Relaxed structures from a DFT study of the Σ9 (221)[1-10] symmetric tilt grain boundary in CsCl-type NiAl

They can include metastable forms and reference structures, such as a clean host or a free molecule. Learned potentials proposed many of the starting structures, and made any amorphous part.

One form of the boundary (NiAl), relaxed in r2SCAN:
{"group": "Cmc2_1", "cell": {"a": 4.05, "b": 12.15, "c": 27.729}, "sites": [["Al", "4a", 0, 0.0152, 0.8937], ["Al", "4a", 0, 0.0997, 0.5664], ["Al", "4a", 0, 0.1227, 0.0321], ["Al", "4a", 0, 0.1468, 0.2604], ["Al", "4a", 0, 0.1867, 0.7392], ["Al", "4a", 0, 0.2106, 0.4309], ["Al", "4a", 0, 0.2252, 0.8482], ["Al", "4a", 0, 0.2312, 0.1695], ["Al", "4a", 0, 0.3248, 0.602], ["Al", "4a", 0, 0.3444, 0.9987], ["Al", "4a", 0, 0.4339, 0.464], ["Al", "4a", 0, 0.4594, 0.8316], ["Al", "4a", 0, 0.4595, 0.1417], ["Al", "4a", 0, 0.4731, 0.2407], ["Ni", "4a", 0, 0.0088, 0.1991], ["Ni", "4a", 0, 0.0365, 0.7978], ["Ni", "4a", 0, 0.0442, 0.4804], ["Ni", "4a", 0, 0.0639, 0.1158], ["Ni", "4a", 0, 0.1539, 0.3481], ["Ni", "4a", 0, 0.1614, 0.6495], ["Ni", "4a", 0, 0.1779, 0.9454], ["Ni", "4a", 0, 0.267, 0.5163], ["Ni", "4a", 0, 0.2917, 0.0849], ["Ni", "4a", 0, 0.3265, 0.2955], ["Ni", "4a", 0, 0.3593, 0.6928], ["Ni", "4a", 0, 0.3694, 0.3811], ["Ni", "4a", 0, 0.3957, 0.9128], ["Ni", "4a", 0, 0.4887, 0.551]]}

One form of the boundary (58 Al and 58 Ni atoms), relaxed in r2SCAN:
116
Lattice="8.0999 0 0 -2.025 6.075 0 0 0 28.5752" pbc="T T T"
Ni 6.072 3.901 0.245
Ni 2.025 3.912 0.263
Al 0 2.546 0.742
Al 4.048 2.545 0.745
Ni 2.026 1.209 1.239
Ni 6.072 1.204 1.226
Al 2.021 5.928 1.726
Al 6.077 5.935 1.7
Ni 4.055 4.588 2.149
Ni -0.006 4.588 2.169
Al 6.073 3.246 2.616
Al 2.024 3.253 2.626
Ni -0.006 1.894 3.155
Ni 4.051 1.882 3.157
Al 2.026 0.5 3.613
Al 6.07 0.505 3.584
Ni 6.067 5.251 4.134
Ni 2.027 5.241 4.203
Al -0.008 3.918 4.596
Al 4.053 3.899 4.565
Ni 6.075 2.522 4.918
Ni 2.02 2.557 4.889
Al 0.067 1.297 5.54
Al 3.978 1.312 5.543
Ni 4.043 5.931 5.911
Ni 0.007 5.925 6.025
Al 2.032 4.321 6.547
Al 6.063 4.44 6.457
Al 6.071 1.817 7.291
Ni 2.023 1.932 7.392
Ni 4.116 0.371 7.635
Ni -0.072 0.381 7.653
Al 0.095 2.82 8.416
Al 3.951 2.799 8.428
Ni 6.078 4.051 8.814
Al -0.023 5.69 8.839
Ni 2.015 4.221 8.949
Al 4.075 5.595 9.009
Ni 4.036 0.736 9.957
Ni 0.014 0.779 9.967
Al 2.025 2.136 10.218
Al 6.075 2.125 10.245
Ni 4.054 3.54 10.725
Ni -0.003 3.581 10.705
Al 6.072 4.845 11.186
Al 2.032 4.852 11.262
Ni 2.017 0.131 11.643
Ni 6.087 0.135 11.656
Al 0.002 1.532 12.186
Al 4.051 1.515 12.19
Ni 2.028 2.856 12.646
Ni 6.074 2.872 12.639
Al 0 4.211 13.121
Al 4.052 4.207 13.131
Ni 2.025 5.57 13.604
Ni 6.077 5.562 13.57
Al 2.024 0.817 14.062
Al 6.078 0.82 14.07
Ni 0.003 2.174 14.532
Ni 4.05 2.163 14.551
Al 2.027 3.529 15.032
Al 6.075 3.529 15.03
Ni 0.003 4.871 15.513
Ni 4.049 4.866 15.527
Al -0.002 0.14 15.988
Al 4.054 0.147 16.013
Ni 2.02 1.487 16.437
Ni 6.081 1.487 16.456
Al 0.002 2.829 16.904
Al 4.051 2.822 16.913
Ni 2.024 4.193 17.445
Ni 6.081 4.181 17.443
Al 0.005 5.57 17.872
Al 4.049 5.575 17.9
Ni 0.008 0.824 18.421
Ni 4.048 0.834 18.491
Al 2.022 2.176 18.853
Al 6.083 2.157 18.883
Ni 4.055 3.518 19.177
Ni 0 3.553 19.206
Al 2.097 4.763 19.831
Al 6.008 4.778 19.828
Ni 2.032 0.144 20.199
Ni 6.068 0.15 20.313
Al 0.012 1.635 20.745
Al 4.043 1.754 20.835
Al 0.003 4.258 21.579
Ni 4.052 4.143 21.68
Ni 1.959 5.704 21.923
Ni 6.147 5.694 21.941
Al 2.124 3.276 22.716
Al 5.98 3.255 22.704
Al 6.098 0.385 23.127
Ni -0.003 2.024 23.102
Ni 4.06 1.854 23.237
Al 2 0.48 23.296
Ni 2.039 5.339 24.245
Ni 6.061 5.296 24.255
Al 0 3.95 24.532
Al 4.05 3.939 24.505
Ni 2.021 2.534 25.013
Ni 6.078 2.494 24.993
Al 0.003 1.23 25.473
Al 4.043 1.223 25.549
Ni -0.012 5.94 25.944
Ni 4.058 5.944 25.931
Al 6.073 4.543 26.474
Al 2.024 4.56 26.478
Ni 0.001 3.203 26.926
Ni 4.046 3.219 26.934
Al 2.023 1.868 27.418
Al 6.075 1.864 27.409
Ni -0.002 0.513 27.857
Ni 4.05 0.505 27.892
Al 4.051 5.258 28.35
Al -0.003 5.255 28.357

One form of the boundary (50 Al and 50 Ni atoms), relaxed in r2SCAN:
100
Lattice="4.05 0 0 0 12.1499 0 0 0 24.7644" pbc="T T T"
Al 1.012 11.655 0.011
Ni 1.012 4.263 0.481
Ni 3.037 10.3 0.479
Al 3.037 2.929 0.894
Al 1.012 8.959 0.943
Ni 1.012 1.581 1.418
Ni 3.037 7.596 1.477
Al 3.037 0.158 1.88
Al 1.012 6.238 1.93
Ni 3.037 4.932 2.459
Ni 1.012 10.944 2.479
Al 1.012 3.579 2.897
Al 3.037 9.62 2.873
Ni 3.037 2.206 3.195
Ni 1.012 8.261 3.227
Al 1.012 0.908 3.744
Al 3.037 7.09 3.929
Ni 3.037 11.63 4.238
Ni 1.012 5.623 4.307
Al 3.037 4.091 4.77
Al 1.012 10.077 4.842
Al 3.037 1.475 5.551
Ni 1.012 7.675 5.724
Ni 1.012 0.101 5.929
Ni 3.037 6.065 5.967
Al 3.037 8.552 6.625
Al 1.012 2.456 6.842
Ni 3.037 3.738 7.164
Al 1.012 5.31 7.188
Ni 1.012 9.937 7.216
Al 3.037 11.363 7.295
Ni 3.037 6.516 8.246
Ni 1.012 0.397 8.287
Al 1.012 7.866 8.436
Al 3.037 1.794 8.614
Ni 3.037 9.274 8.988
Ni 1.012 3.257 9.063
Al 3.037 4.537 9.525
Al 1.012 10.573 9.545
Ni 1.012 5.896 9.93
Ni 3.037 11.937 9.981
Al 1.012 1.19 10.518
Al 3.037 7.248 10.489
Ni 1.012 8.566 10.873
Ni 3.037 2.557 10.961
Al 1.012 3.898 11.446
Al 3.037 9.92 11.412
Ni 3.037 5.236 11.931
Ni 1.012 11.289 11.904
Al 3.037 0.495 12.393
Al 1.012 6.564 12.378
Ni 1.012 1.85 12.861
Ni 3.037 7.887 12.863
Al 3.037 3.191 13.325
Al 1.012 9.221 13.276
Ni 3.037 10.569 13.8
Ni 1.012 4.554 13.859
Al 3.037 5.912 14.312
Al 1.012 11.992 14.262
Ni 1.012 7.218 14.841
Ni 3.037 1.206 14.861
Al 1.012 2.53 15.255
Al 3.037 8.57 15.279
Ni 3.037 3.889 15.609
Ni 1.012 9.944 15.577
Al 3.037 11.242 16.126
Al 1.012 5.06 16.311
Ni 1.012 0.52 16.62
Ni 3.037 6.527 16.689
Al 3.037 2.073 17.224
Al 1.012 8.059 17.152
Al 1.012 10.675 17.934
Ni 3.037 4.475 18.107
Ni 1.012 6.085 18.349
Ni 3.037 12.049 18.311
Al 1.012 3.598 19.007
Al 3.037 9.694 19.224
Ni 1.012 8.412 19.546
Ni 3.037 2.213 19.598
Al 3.037 6.84 19.57
Al 1.012 0.787 19.677
Ni 1.012 5.634 20.629
Ni 3.037 11.753 20.669
Al 3.037 4.284 20.818
Al 1.012 10.355 20.997
Ni 1.012 2.875 21.37
Ni 3.037 8.893 21.445
Al 3.037 1.576 21.928
Al 1.012 7.613 21.907
Ni 3.037 6.254 22.312
Ni 1.012 0.213 22.363
Al 1.012 4.902 22.871
Al 3.037 10.96 22.9
Ni 3.037 3.584 23.255
Ni 1.012 9.593 23.343
Al 1.012 2.23 23.794
Al 3.037 8.252 23.828
Ni 3.037 0.861 24.287
Ni 1.012 6.913 24.314
Al 3.037 5.586 24.76

One form of the boundary (NiAl), relaxed in r2SCAN:
{"group": "Cmc2_1", "cell": {"a": 4.05, "b": 12.15, "c": 23.712}, "sites": [["Al", "4a", 0, 0.0237, 0.7105], ["Al", "4a", 0, 0.0268, 0.3492], ["Al", "4a", 0, 0.0831, 0.0087], ["Al", "4a", 0, 0.1401, 0.5514], ["Al", "4a", 0, 0.1871, 0.796], ["Al", "4a", 0, 0.1946, 0.182], ["Al", "4a", 0, 0.2485, 0.39], ["Al", "4a", 0, 0.3049, 0.9704], ["Al", "4a", 0, 0.3575, 0.5879], ["Al", "4a", 0, 0.4091, 0.13], ["Al", "4a", 0, 0.4227, 0.7746], ["Al", "4a", 0, 0.4747, 0.4297], ["Ni", "4a", 0, 0.03, 0.1093], ["Ni", "4a", 0, 0.0856, 0.4505], ["Ni", "4a", 0, 0.1397, 0.9072], ["Ni", "4a", 0, 0.1958, 0.2915], ["Ni", "4a", 0, 0.1989, 0.6545], ["Ni", "4a", 0, 0.2487, 0.0716], ["Ni", "4a", 0, 0.3068, 0.4886], ["Ni", "4a", 0, 0.3568, 0.868], ["Ni", "4a", 0, 0.3733, 0.231], ["Ni", "4a", 0, 0.4107, 0.3338], ["Ni", "4a", 0, 0.425, 0.6789], ["Ni", "4a", 0, 0.4726, 0.0315]]}

One form of the boundary (NiAl), relaxed in r2SCAN:
{"group": "Cmc2_1", "cell": {"a": 4.05, "b": 12.15, "c": 25.63}, "sites": [["Al", "4a", 0, 0.0306, 0.4006], ["Al", "4a", 0, 0.0329, 0.7279], ["Al", "4a", 0, 0.0855, 0.0469], ["Al", "4a", 0, 0.137, 0.5844], ["Al", "4a", 0, 0.2022, 0.2077], ["Al", "4a", 0, 0.2028, 0.8615], ["Al", "4a", 0, 0.2488, 0.4343], ["Al", "4a", 0, 0.3062, 0.0099], ["Al", "4a", 0, 0.3613, 0.6201], ["Al", "4a", 0, 0.3644, 0.2871], ["Al", "4a", 0, 0.4158, 0.1592], ["Al", "4a", 0, 0.4171, 0.8127], ["Al", "4a", 0, 0.4712, 0.4733], ["Ni", "4a", 0, 0.0324, 0.1409], ["Ni", "4a", 0, 0.0366, 0.8164], ["Ni", "4a", 0, 0.0835, 0.4921], ["Ni", "4a", 0, 0.1392, 0.9526], ["Ni", "4a", 0, 0.1888, 0.3393], ["Ni", "4a", 0, 0.2002, 0.673], ["Ni", "4a", 0, 0.2378, 0.768], ["Ni", "4a", 0, 0.2499, 0.1052], ["Ni", "4a", 0, 0.3023, 0.5278], ["Ni", "4a", 0, 0.3628, 0.9158], ["Ni", "4a", 0, 0.4145, 0.7114], ["Ni", "4a", 0, 0.4182, 0.3806], ["Ni", "4a", 0, 0.4741, 0.0659]]}

One form of the boundary (54 Al and 54 Ni atoms), relaxed in r2SCAN:
108
Lattice="8.0999 0 0 -2.025 6.075 0 0 0 26.5758" pbc="T T T"
Ni 3.029 2.261 0.411
Ni 7.094 2.253 0.423
Al 1.014 0.891 0.903
Al 5.058 0.892 0.89
Ni 1.01 5.632 1.431
Ni 5.06 5.643 1.352
Al -1.01 4.291 1.905
Al 3.032 4.286 1.886
Ni 1.008 2.941 2.244
Ni 5.066 2.94 2.224
Al 3.039 1.647 2.772
Al 7.084 1.629 2.799
Ni 5.054 0.208 3.325
Ni 1.017 0.254 3.346
Al 5.065 4.939 3.669
Al 1.002 4.93 3.803
Ni 3.09 3.703 4.543
Al 0.992 2.342 4.635
Al 5.082 2.264 4.61
Ni -1.079 3.734 4.603
Ni 7.069 0.83 5.046
Ni 3.049 0.965 4.998
Al 2.926 5.931 5.833
Al -0.913 5.984 5.855
Ni 1.01 4.254 6.191
Al 5.064 4.334 6.319
Al -0.762 2.489 6.73
Al 2.775 2.511 6.735
Ni 3.039 0.203 7.592
Ni 7.088 0.235 7.606
Ni -1.053 4.614 7.707
Ni 3.081 4.631 7.723
Al 1.018 1.025 8.537
Al 5.059 1.074 8.496
Al 1.016 3.923 8.965
Ni 3.045 2.443 9.077
Ni 7.082 2.448 9.085
Al 5.062 3.912 9.152
Ni -1.002 5.058 10.04
Ni 3.031 5.079 10.052
Al 3.04 0.378 10.294
Al 7.088 0.388 10.315
Ni 1.016 1.827 10.817
Ni 5.06 1.795 10.835
Al -1.014 3.113 11.367
Al 3.041 3.117 11.356
Ni 1.017 4.48 11.774
Ni 5.061 4.481 11.794
Al -1.01 5.856 12.277
Al 3.038 5.855 12.308
Ni 3.038 1.115 12.721
Ni 7.089 1.117 12.741
Al 5.065 2.443 13.221
Al 1.013 2.455 13.207
Ni -1.019 3.822 13.711
Ni 3.046 3.814 13.699
Al 1.017 5.183 14.178
Al 5.061 5.184 14.191
Ni 1.015 0.432 14.64
Ni 5.065 0.443 14.719
Al 3.042 1.789 15.174
Al 7.085 1.784 15.193
Ni 1.009 3.135 15.512
Ni 5.067 3.134 15.532
Al -1.009 4.446 16.087
Al 3.036 4.428 16.06
Ni 5.058 5.82 16.634
Ni 1.021 5.867 16.613
Al 1.01 1.136 16.956
Al 5.073 1.145 17.091
Ni 2.985 2.372 17.831
Ni 7.154 2.341 17.891
Al 5.083 3.733 17.923
Al 0.993 3.811 17.898
Ni 3.026 5.11 18.286
Ni -0.994 5.245 18.334
Al 3.149 0.144 19.121
Al 6.988 0.091 19.143
Ni 5.065 1.821 19.479
Al 1.011 1.741 19.607
Al 3.3 3.563 20.023
Al 6.837 3.586 20.018
Ni -1.013 5.84 20.894
Ni 3.036 5.872 20.88
Ni 2.994 1.444 21.011
Ni 7.128 1.461 20.995
Al 1.016 5.001 21.784
Al 5.057 5.05 21.825
Al 5.059 2.152 22.253
Al 1.013 2.163 22.44
Ni -1.007 3.627 22.373
Ni 3.03 3.632 22.365
Ni 3.044 0.996 23.34
Ni 7.076 1.017 23.328
Al -1.013 5.687 23.603
Al 3.035 5.697 23.582
Ni 5.058 4.248 24.105
Ni 1.015 4.28 24.123
Al 3.034 2.958 24.644
Al 7.089 2.962 24.655
Ni 1.014 1.594 25.082
Ni 5.058 1.595 25.062
Al 3.037 0.22 25.596
Al 7.085 0.219 25.565
Ni -1.014 4.958 26.029
Ni 3.037 4.96 26.009
Al 1.01 3.632 26.509
Al 5.062 3.62 26.495

The boundary's supercell (84 Al and 84 Ni atoms), relaxed in r2SCAN:
168
Lattice="6.075 6.075 0 -6.075 6.075 0 0 0 27.7289" pbc="T T T"
Ni 0 2.83 0.449
Ni -2.024 8.904 0.448
Ni 2.026 8.904 0.449
Al -4.05 7.566 0.888
Al 0 7.566 0.888
Al 4.05 7.566 0.888
Ni 0 0.136 1.413
Ni -2.025 6.211 1.413
Ni 2.025 6.211 1.413
Al -4.05 4.862 1.84
Al 0 4.861 1.84
Al 4.05 4.861 1.84
Ni -2.025 3.544 2.351
Ni 2.025 3.544 2.351
Ni 0 9.618 2.351
Al -0.001 2.127 2.83
Al -2.025 8.202 2.829
Al 2.025 8.202 2.829
Ni -4.05 6.85 3.209
Ni 0 6.849 3.209
Ni 4.05 6.848 3.209
Al -2.025 5.583 3.932
Al 2.025 5.583 3.932
Al 0 11.658 3.932
Ni -4.05 4.117 4.142
Ni 0 4.116 4.143
Ni 4.049 4.117 4.142
Al -2.026 2.808 4.694
Al 2.025 2.808 4.695
Al 0 8.883 4.694
Ni -0.001 1.716 5.352
Ni -2.025 7.791 5.35
Ni 2.025 7.79 5.352
Ni -4.05 6.187 5.52
Ni -0.001 6.187 5.52
Ni 4.05 6.186 5.52
Al -0.001 3.814 6.631
Al -2.025 9.889 6.631
Al 2.025 9.889 6.631
Al -2.025 5.756 6.676
Al 2.024 5.755 6.676
Al 0 11.829 6.675
Al -4.051 7.865 7.221
Al 0 7.865 7.221
Al 4.049 7.865 7.221
Ni -2.026 3.974 8.193
Ni 2.025 3.974 8.193
Ni 0 10.049 8.193
Ni -4.05 5.636 8.257
Ni -0.001 5.635 8.257
Ni 4.05 5.636 8.257
Al 0 0.498 9.194
Al -2.025 6.573 9.195
Al 2.024 6.573 9.195
Al -0.001 3.34 9.651
Ni -4.051 7.949 9.651
Ni -0.001 7.949 9.651
Ni 4.05 7.949 9.651
Al -2.026 9.415 9.651
Al 2.025 9.415 9.652
Ni -2.025 4.491 10.568
Ni 2.024 4.492 10.57
Ni -0.001 10.567 10.569
Al -4.05 5.893 10.919
Al -0.001 5.894 10.919
Al 4.049 5.894 10.919
Ni -0.001 1.271 11.445
Ni -2.026 7.346 11.447
Ni 2.024 7.345 11.447
Al -2.026 2.56 11.948
Al 2.024 2.56 11.948
Al 0 8.635 11.948
Ni 0 3.915 12.353
Ni -2.026 9.99 12.352
Ni 2.024 9.99 12.353
Al -2.025 5.276 12.867
Al 2.025 5.276 12.868
Al -0.001 11.351 12.868
Ni -4.049 6.613 13.322
Ni 0 6.614 13.322
Ni 4.049 6.614 13.323
Al 0 1.892 13.826
Al -2.025 7.967 13.826
Al 2.025 7.967 13.826
Ni -2.026 3.246 14.313
Ni 2.024 3.246 14.313
Ni 0 9.32 14.313
Al -4.05 4.584 14.752
Al 0 4.584 14.752
Al 4.05 4.584 14.752
Ni -2.025 5.939 15.277
Ni 2.025 5.939 15.277
Ni 0 12.014 15.277
Al -4.05 7.289 15.704
Al 0 7.289 15.704
Al 4.05 7.288 15.704
Ni 0 2.531 16.215
Ni -2.025 8.606 16.216
Ni 2.025 8.606 16.215
Al -2.025 3.948 16.694
Al 2.025 3.948 16.694
Al 0.001 10.023 16.694
Ni -4.05 5.301 17.074
Ni 0 5.301 17.074
Ni 4.05 5.3 17.074
Al 0 0.492 17.796
Al -2.025 6.567 17.797
Al 2.025 6.567 17.796
Ni -4.049 8.033 18.007
Ni 0 8.034 18.007
Ni 4.05 8.033 18.006
Al 0 3.267 18.559
Al -2.025 9.342 18.56
Al 2.026 9.342 18.559
Ni -2.025 4.36 19.216
Ni 2.025 4.359 19.215
Ni 0.001 10.434 19.216
Ni -4.05 5.964 19.385
Ni 0.001 5.963 19.385
Ni 4.05 5.963 19.385
Al 0 0.321 20.54
Al -2.025 2.261 20.495
Al 2.025 2.261 20.496
Al -2.024 6.395 20.54
Al 2.025 6.394 20.54
Al 0.001 8.336 20.496
Al -4.049 4.285 21.085
Al 0 4.285 21.086
Al 4.051 4.285 21.086
Ni 0 2.101 22.058
Ni -4.05 6.514 22.121
Ni 0.001 6.515 22.122
Ni 4.05 6.514 22.122
Ni -2.025 8.176 22.058
Ni 2.026 8.176 22.057
Al -2.024 5.577 23.059
Al 2.025 5.577 23.06
Al 0 11.652 23.059
Al -2.025 2.735 23.516
Al 2.026 2.734 23.516
Ni -4.05 4.201 23.515
Ni 0.001 4.2 23.516
Ni 4.051 4.201 23.515
Al 0.001 8.809 23.515
Ni 0.001 1.583 24.434
Ni -2.024 7.658 24.434
Ni 2.025 7.659 24.433
Al -4.049 6.256 24.783
Al 0.001 6.256 24.783
Al 4.05 6.256 24.783
Ni -2.024 4.805 25.311
Ni 2.026 4.804 25.311
Ni 0.001 10.879 25.31
Al 0 3.515 25.813
Al -2.024 9.59 25.813
Al 2.026 9.59 25.812
Ni -2.024 2.16 26.217
Ni 2.026 2.16 26.217
Ni 0 8.235 26.217
Al 0.001 0.799 26.732
Al -2.025 6.874 26.732
Al 2.025 6.874 26.732
Ni -4.049 5.536 27.187
Ni 0 5.536 27.187
Ni 4.049 5.537 27.187
Al -2.025 4.183 27.691
Al 2.025 4.183 27.691
Al 0 10.258 27.69

The cleaved cell (28 Al and 28 Ni atoms), relaxed in r2SCAN:
56
Lattice="4.05 0 0 2.025 6.075 0 0 0 40.7289" pbc="T T F"
Al 4.051 0.612 7.051
Ni 2.026 1.948 7.567
Al 4.051 3.306 7.787
Ni 2.026 4.58 8.413
Al 4.051 5.94 8.76
Ni 4.051 1.226 9.392
Al 2.026 2.577 9.836
Ni 4.051 3.944 10.242
Al 2.026 5.277 10.764
Ni 2.026 0.545 11.222
Al 4.051 1.907 11.731
Ni 2.026 3.255 12.196
Al 4.051 4.59 12.654
Ni 2.026 5.952 13.179
Al 2.026 1.23 13.599
Ni 4.051 2.538 14.124
Al 2.026 3.949 14.59
Ni 4.051 5.311 14.961
Al 4.051 0.488 15.698
Ni 2.026 1.955 15.911
Al 4.051 3.274 16.452
Ni 2.026 4.349 17.132
Ni 4.051 5.957 17.284
Al 4.051 0.313 18.441
Al 2.026 2.251 18.4
Al 4.051 4.27 18.985
Ni 2.026 0.424 20.023
Ni 4.051 2.087 19.968
Al 2.026 5.566 20.962
Al 2.026 2.719 21.427
Ni 4.051 4.189 21.419
Ni 4.051 1.572 22.344
Al 2.026 0.171 22.684
Ni 2.026 4.794 23.212
Al 4.051 3.505 23.716
Ni 2.026 2.148 24.125
Al 4.051 0.786 24.64
Ni 4.051 5.527 25.081
Al 2.026 4.175 25.595
Ni 4.051 2.818 26.071
Al 2.026 1.479 26.526
Ni 4.051 0.122 27.051
Al 4.051 4.855 27.468
Ni 2.026 3.546 27.98
Al 4.051 2.121 28.437
Ni 2.026 0.755 28.857
Al 2.026 5.573 29.61
Ni 4.051 4.111 29.776
Al 2.026 2.798 30.295
Ni 4.051 1.701 30.916
Ni 2.026 0.103 31.171
Al 4.051 3.763 32.228
Al 2.026 5.969 32.487
Al 2.026 1.798 32.845
Ni 2.026 3.992 33.663
Ni 4.051 5.563 33.678

The cleaved cell (28 Al and 28 Ni atoms), relaxed in r2SCAN:
56
Lattice="4.05 0 0 2.025 6.075 0 0 0 40.7289" pbc="T T F"
Ni 4.051 5.413 6.905
Al 4.051 0.577 7.087
Ni 2.026 1.855 7.71
Al 4.051 3.245 7.961
Ni 2.026 4.559 8.494
Al 4.051 5.961 9.09
Ni 4.051 1.253 9.533
Al 2.026 2.597 9.984
Ni 4.051 3.928 10.434
Al 2.026 5.275 10.925
Ni 2.026 0.564 11.42
Al 4.051 1.906 11.899
Ni 2.026 3.252 12.372
Al 4.051 4.591 12.832
Ni 2.026 5.953 13.344
Al 2.026 1.23 13.784
Ni 4.051 2.541 14.301
Al 2.026 3.954 14.757
Ni 4.051 5.307 15.148
Al 4.051 0.496 15.866
Ni 2.026 1.966 16.083
Al 4.051 3.275 16.631
Ni 2.026 4.368 17.289
Ni 4.051 5.973 17.463
Al 4.051 0.329 18.611
Al 2.026 2.269 18.569
Al 4.051 4.29 19.154
Ni 4.051 2.107 20.128
Ni 2.026 0.443 20.194
Al 2.026 5.583 21.13
Al 2.026 2.736 21.591
Ni 4.051 4.204 21.586
Ni 4.051 1.59 22.506
Al 2.026 0.187 22.853
Ni 2.026 4.811 23.378
Al 4.051 3.521 23.885
Ni 2.026 2.167 24.286
Al 4.051 0.802 24.8
Ni 4.051 5.542 25.254
Al 2.026 4.188 25.757
Ni 4.051 2.829 26.242
Al 2.026 1.494 26.687
Ni 4.051 0.136 27.208
Al 4.051 4.858 27.639
Ni 2.026 3.554 28.134
Al 4.051 2.133 28.618
Ni 2.026 0.763 29.005
Al 2.026 5.595 29.721
Ni 4.051 4.123 29.973
Al 2.026 2.811 30.415
Ni 4.051 1.731 31.167
Ni 2.026 0.095 31.35
Al 4.051 3.864 32.479
Al 2.026 5.78 32.507
Al 2.026 1.823 32.866
Ni 2.026 3.876 33.824
